Relaxed structures from a DFT study of cyclo[C(C(C)(CH))CHCHC(CH2)CHCH] adsorbed on Ru(0001)

They can include metastable forms and reference structures, such as a clean host or a free molecule. Learned potentials proposed many of the starting structures, and made any amorphous part.

A slab (C10H7Ru100), relaxed in rev-vdW-DF2 with the first 50 atoms held:
117
Lattice="13.5531 0 0 -6.7765 11.7373 0 0 0 22.5" pbc="T T F"
Ru 0 1.565 6
Ru 2.711 1.565 6
Ru 5.421 1.565 6
Ru 8.132 1.565 6
Ru 10.842 1.565 6
Ru -1.355 3.912 6
Ru 1.355 3.912 6
Ru 4.066 3.912 6
Ru 6.777 3.912 6
Ru 9.487 3.912 6
Ru -2.711 6.26 6
Ru 0 6.26 6
Ru 2.711 6.26 6
Ru 5.421 6.26 6
Ru 8.132 6.26 6
Ru -4.066 8.607 6
Ru -1.355 8.607 6
Ru 1.355 8.607 6
Ru 4.066 8.607 6
Ru 6.776 8.607 6
Ru -5.421 10.955 6
Ru -2.711 10.955 6
Ru 0 10.955 6
Ru 2.711 10.955 6
Ru 5.421 10.955 6
Ru 1.355 0.782 8.138
Ru 4.066 0.782 8.138
Ru 6.777 0.782 8.138
Ru 9.487 0.782 8.138
Ru 12.198 0.782 8.138
Ru 0 3.13 8.138
Ru 2.711 3.13 8.138
Ru 5.421 3.13 8.138
Ru 8.132 3.13 8.138
Ru 10.843 3.13 8.138
Ru -1.355 5.477 8.138
Ru 1.355 5.477 8.138
Ru 4.066 5.477 8.138
Ru 6.777 5.477 8.138
Ru 9.487 5.477 8.138
Ru -2.711 7.825 8.138
Ru 0 7.825 8.138
Ru 2.711 7.825 8.138
Ru 5.421 7.825 8.138
Ru 8.132 7.825 8.138
Ru -4.066 10.172 8.138
Ru -1.355 10.172 8.138
Ru 1.355 10.172 8.138
Ru 4.066 10.172 8.138
Ru 6.777 10.172 8.138
Ru 5.42 1.542 10.234
Ru 4.029 3.923 10.242
Ru 0.001 1.565 10.27
Ru 2.707 1.565 10.295
Ru 8.122 1.56 10.294
Ru 10.839 1.562 10.274
Ru -1.354 3.904 10.282
Ru 1.343 3.909 10.255
Ru 6.811 3.93 10.271
Ru 9.489 3.916 10.263
Ru -2.709 6.261 10.254
Ru 0.001 6.258 10.285
Ru 2.704 6.26 10.283
Ru 5.416 6.254 10.287
Ru 8.134 6.26 10.264
Ru -4.072 8.604 10.274
Ru -1.356 8.598 10.282
Ru 1.356 8.606 10.272
Ru 4.063 8.612 10.274
Ru 6.777 8.607 10.272
Ru -5.421 10.958 10.27
Ru -2.704 10.952 10.272
Ru -0.002 10.96 10.281
Ru 2.71 10.95 10.274
Ru 5.422 10.955 10.273
Ru 9.496 0.73 12.338
Ru 1.352 0.773 12.347
Ru 12.193 0.783 12.34
Ru 0.024 3.122 12.342
Ru 10.879 3.087 12.331
Ru 5.425 3.177 12.266
Ru -1.331 5.475 12.329
Ru 1.331 5.483 12.336
Ru -2.699 7.843 12.329
Ru 0.021 7.826 12.34
Ru 2.709 7.821 12.338
Ru 5.398 7.855 12.331
Ru 8.114 7.873 12.329
Ru -1.355 10.116 12.339
Ru -4.06 10.174 12.34
Ru 1.343 10.179 12.346
Ru 4.075 10.174 12.339
Ru 6.781 10.169 12.337
Ru 3.987 0.72 12.415
Ru 6.82 0.731 12.431
Ru 2.673 3.103 12.442
Ru 8.192 3.084 12.444
Ru 4.041 5.531 12.351
Ru 9.541 5.505 12.426
Ru 6.756 5.546 12.464
C 5.364 1.528 13.6
C 3.987 3.554 13.945
C 5.221 2.823 14.299
C 6.458 3.592 14.509
C 8.954 3.658 14.534
H 3.822 4.508 14.496
C 8.959 5.117 14.517
C -3.368 5.859 14.542
C 7.737 2.918 14.601
C 6.446 5.05 14.601
C 7.665 5.789 14.562
H 9.881 3.158 14.838
H -2.457 5.334 14.848
H 7.751 1.879 14.934
H 7.653 6.829 14.903
H -3.407 6.904 14.866
H 5.553 5.545 14.98

A slab (C10H7Ru100), relaxed in rev-vdW-DF2 with the first 50 atoms held:
117
Lattice="13.5531 0 0 -6.7765 11.7373 0 0 0 22.5" pbc="T T F"
Ru 0 1.565 6
Ru 2.711 1.565 6
Ru 5.421 1.565 6
Ru 8.132 1.565 6
Ru 10.842 1.565 6
Ru -1.355 3.912 6
Ru 1.355 3.912 6
Ru 4.066 3.912 6
Ru 6.777 3.912 6
Ru 9.487 3.912 6
Ru -2.711 6.26 6
Ru 0 6.26 6
Ru 2.711 6.26 6
Ru 5.421 6.26 6
Ru 8.132 6.26 6
Ru -4.066 8.607 6
Ru -1.355 8.607 6
Ru 1.355 8.607 6
Ru 4.066 8.607 6
Ru 6.776 8.607 6
Ru -5.421 10.955 6
Ru -2.711 10.955 6
Ru 0 10.955 6
Ru 2.711 10.955 6
Ru 5.421 10.955 6
Ru 1.355 0.782 8.138
Ru 4.066 0.782 8.138
Ru 6.777 0.782 8.138
Ru 9.487 0.782 8.138
Ru 12.198 0.782 8.138
Ru 0 3.13 8.138
Ru 2.711 3.13 8.138
Ru 5.421 3.13 8.138
Ru 8.132 3.13 8.138
Ru 10.843 3.13 8.138
Ru -1.355 5.477 8.138
Ru 1.355 5.477 8.138
Ru 4.066 5.477 8.138
Ru 6.777 5.477 8.138
Ru 9.487 5.477 8.138
Ru -2.711 7.825 8.138
Ru 0 7.825 8.138
Ru 2.711 7.825 8.138
Ru 5.421 7.825 8.138
Ru 8.132 7.825 8.138
Ru -4.066 10.172 8.138
Ru -1.355 10.172 8.138
Ru 1.355 10.172 8.138
Ru 4.066 10.172 8.138
Ru 6.777 10.172 8.138
Ru 5.417 1.556 10.25
Ru 9.496 3.92 10.239
Ru -0.004 1.563 10.274
Ru 2.711 1.559 10.287
Ru 8.119 1.567 10.282
Ru 10.845 1.57 10.278
Ru -1.354 3.908 10.274
Ru 1.344 3.915 10.264
Ru 4.048 3.918 10.264
Ru 6.787 3.92 10.258
Ru -2.703 6.264 10.274
Ru -0.002 6.26 10.274
Ru 2.71 6.267 10.268
Ru 5.424 6.256 10.28
Ru 8.142 6.263 10.269
Ru -4.065 8.613 10.281
Ru -1.359 8.602 10.27
Ru 1.351 8.611 10.275
Ru 4.072 8.602 10.278
Ru 6.768 8.601 10.283
Ru -5.424 10.956 10.278
Ru -2.71 10.96 10.273
Ru -0.007 10.956 10.257
Ru 2.705 10.958 10.285
Ru 5.422 10.957 10.267
Ru 1.359 0.779 12.344
Ru 9.519 0.762 12.343
Ru 12.204 0.782 12.344
Ru -0.006 3.126 12.341
Ru 2.63 3.137 12.327
Ru 10.857 3.128 12.335
Ru -1.351 5.474 12.337
Ru 1.325 5.477 12.327
Ru 9.541 5.466 12.322
Ru -2.717 7.823 12.338
Ru -0.004 7.831 12.336
Ru 2.65 7.848 12.32
Ru 8.18 7.848 12.328
Ru -1.346 10.137 12.33
Ru -4.06 10.184 12.343
Ru 1.353 10.18 12.341
Ru 4.051 10.192 12.329
Ru 6.797 10.191 12.332
Ru 3.993 0.758 12.433
Ru 8.163 3.094 12.383
Ru 5.418 3.203 12.368
Ru 3.999 5.487 12.399
Ru 6.893 5.501 12.432
Ru 5.387 7.878 12.432
Ru 6.852 0.742 12.476
C 5.321 1.534 13.653
C 7.556 2.03 14.059
C 6.161 2.5 14.318
C 5.804 3.902 14.481
C 4.445 4.421 14.521
C 6.651 6.263 14.545
C 5.294 6.794 14.52
C 6.899 4.868 14.565
C 4.193 5.83 14.562
C 5.089 8.201 14.614
H 3.642 3.738 14.817
H 8.178 1.663 14.884
H 7.868 4.502 14.906
H 7.446 6.944 14.866
H 4.093 8.556 14.896
H 3.239 6.173 14.971
H 5.91 8.811 15.001

A slab (C10H7Ru100), relaxed in rev-vdW-DF2 with the first 50 atoms held:
117
Lattice="13.5531 0 0 -6.7765 11.7373 0 0 0 22.5" pbc="T T F"
Ru 0 1.565 6
Ru 2.711 1.565 6
Ru 5.421 1.565 6
Ru 8.132 1.565 6
Ru 10.842 1.565 6
Ru -1.355 3.912 6
Ru 1.355 3.912 6
Ru 4.066 3.912 6
Ru 6.777 3.912 6
Ru 9.487 3.912 6
Ru -2.711 6.26 6
Ru 0 6.26 6
Ru 2.711 6.26 6
Ru 5.421 6.26 6
Ru 8.132 6.26 6
Ru -4.066 8.607 6
Ru -1.355 8.607 6
Ru 1.355 8.607 6
Ru 4.066 8.607 6
Ru 6.776 8.607 6
Ru -5.421 10.955 6
Ru -2.711 10.955 6
Ru 0 10.955 6
Ru 2.711 10.955 6
Ru 5.421 10.955 6
Ru 1.355 0.782 8.138
Ru 4.066 0.782 8.138
Ru 6.777 0.782 8.138
Ru 9.487 0.782 8.138
Ru 12.198 0.782 8.138
Ru 0 3.13 8.138
Ru 2.711 3.13 8.138
Ru 5.421 3.13 8.138
Ru 8.132 3.13 8.138
Ru 10.843 3.13 8.138
Ru -1.355 5.477 8.138
Ru 1.355 5.477 8.138
Ru 4.066 5.477 8.138
Ru 6.777 5.477 8.138
Ru 9.487 5.477 8.138
Ru -2.711 7.825 8.138
Ru 0 7.825 8.138
Ru 2.711 7.825 8.138
Ru 5.421 7.825 8.138
Ru 8.132 7.825 8.138
Ru -4.066 10.172 8.138
Ru -1.355 10.172 8.138
Ru 1.355 10.172 8.138
Ru 4.066 10.172 8.138
Ru 6.777 10.172 8.138
Ru 9.502 3.901 10.242
Ru -1.317 8.633 10.235
Ru 6.772 8.619 10.242
Ru -0.002 1.57 10.282
Ru 2.711 1.566 10.271
Ru 5.424 1.564 10.273
Ru 8.132 1.565 10.28
Ru 10.842 1.561 10.273
Ru -1.359 3.908 10.252
Ru 1.351 3.917 10.283
Ru 4.064 3.918 10.266
Ru 6.779 3.914 10.281
Ru -2.71 6.233 10.257
Ru -0.005 6.251 10.292
Ru 2.712 6.262 10.277
Ru 5.419 6.269 10.273
Ru 8.137 6.264 10.299
Ru -4.093 8.632 10.25
Ru 1.358 8.61 10.278
Ru 4.065 8.603 10.277
Ru -2.711 10.943 10.286
Ru -5.419 10.957 10.281
Ru -0.004 10.963 10.276
Ru 2.718 10.958 10.277
Ru 5.416 10.957 10.275
Ru 1.294 0.797 12.33
Ru 6.841 0.793 12.331
Ru 9.493 0.793 12.34
Ru 12.2 0.786 12.337
Ru 10.845 3.14 12.333
Ru -0.014 3.159 12.339
Ru 2.683 3.157 12.332
Ru 5.45 3.157 12.33
Ru 8.146 3.15 12.335
Ru 1.382 5.467 12.345
Ru 4.064 5.483 12.342
Ru 6.737 5.467 12.342
Ru -2.665 7.837 12.265
Ru 2.716 7.828 12.34
Ru 5.446 7.826 12.34
Ru 1.4 10.174 12.336
Ru 4.069 10.171 12.341
Ru 6.739 10.161 12.328
Ru 4.067 0.867 12.411
Ru 9.435 5.462 12.436
Ru 0.058 7.817 12.351
Ru 8.117 7.785 12.443
Ru -1.344 5.489 12.466
Ru -4.143 10.218 12.464
Ru -1.279 10.203 12.468
C 9.511 6.991 13.705
C -1.591 6.822 13.998
C -2.835 7.544 14.323
C 4.043 0.193 14.497
C 4.064 1.626 14.515
H -0.684 7.16 14.549
C -2.79 9.009 14.528
C -3.995 11.193 14.525
C -1.498 11.152 14.54
C -1.527 9.726 14.612
C -4.019 9.768 14.615
H 1.888 0.009 14.84
H 3.152 2.147 14.825
H 4.988 2.122 14.834
H -0.594 11.669 14.879
H -0.647 9.203 14.985
H -4.919 9.257 14.959
